Relaxed crystal structures

PbSe (Pm-3m), relaxed in r2SCAN+rVV10:
{"group": "Pm-3m", "cell": {"a": 3.739}, "sites": [["Pb", "1a", 0, 0, 0], ["Se", "1b", 0.5, 0.5, 0.5]]}

Sr2Ga3 (Cmcm), relaxed in r2SCAN+rVV10:
{"group": "Cmcm", "cell": {"a": 4.749, "b": 26.763, "c": 4.324}, "sites": [["Sr", "4c", 0, 0.069, 0.25], ["Sr", "4c", 0, 0.7987, 0.25], ["Ga", "4c", 0, 0.3841, 0.25], ["Ga", "4c", 0, 0.4771, 0.25], ["Ga", "4c", 0, 0.6653, 0.25]]}

Sr5Si7 (P-62m), relaxed in r2SCAN+rVV10:
{"group": "P-62m", "cell": {"a": 9.25, "c": 4.085}, "sites": [["Sr", "2c", "1/3", "2/3", 0], ["Sr", "3g", 0.26, 0, 0.5], ["Si", "1a", 0, 0, 0], ["Si", "3f", 0.7378, 0, 0], ["Si", "3g", 0.5943, 0, 0.5]]}

Sr5Si7 (P21/m), relaxed in r2SCAN+rVV10:
{"group": "P2_1/m", "cell": {"a": 4.889, "b": 3.979, "c": 31.096, "beta": 94.41}, "sites": [["Sr", "2e", 0.5275, 0.75, 0.0576], ["Sr", "2e", 0.5798, 0.25, 0.1644], ["Sr", "2e", 0.126, 0.75, 0.2435], ["Sr", "2e", 0.1763, 0.25, 0.3519], ["Sr", "2e", 0.2268, 0.75, 0.4605], ["Si", "2e", 0.0812, 0.25, 0.0182], ["Si", "2e", 0.9969, 0.25, 0.0935], ["Si", "2e", 0.0948, 0.75, 0.1364], ["Si", "2e", 0.6132, 0.25, 0.2713], ["Si", "2e", 0.7071, 0.75, 0.314], ["Si", "2e", 0.6455, 0.75, 0.39], ["Si", "2e", 0.7405, 0.25, 0.4326]]}

Sr5Si7 (Cmcm), no spin, relaxed in r2SCAN+rVV10:
{"group": "Cmcm", "cell": {"a": 4.769, "b": 62.394, "c": 4.01}, "sites": [["Sr", "4c", 0, 0.471, 0.25], ["Sr", "4c", 0, 0.5824, 0.25], ["Sr", "4c", 0, 0.8783, 0.25], ["Sr", "4c", 0, 0.176, 0.25], ["Sr", "4c", 0, 0.7696, 0.25], ["Si", "4c", 0, 0.0096, 0.25], ["Si", "4c", 0, 0.0478, 0.25], ["Si", "4c", 0, 0.9308, 0.25], ["Si", "4c", 0, 0.6354, 0.25], ["Si", "4c", 0, 0.3432, 0.25], ["Si", "4c", 0, 0.3046, 0.25], ["Si", "4c", 0, 0.7168, 0.25]]}
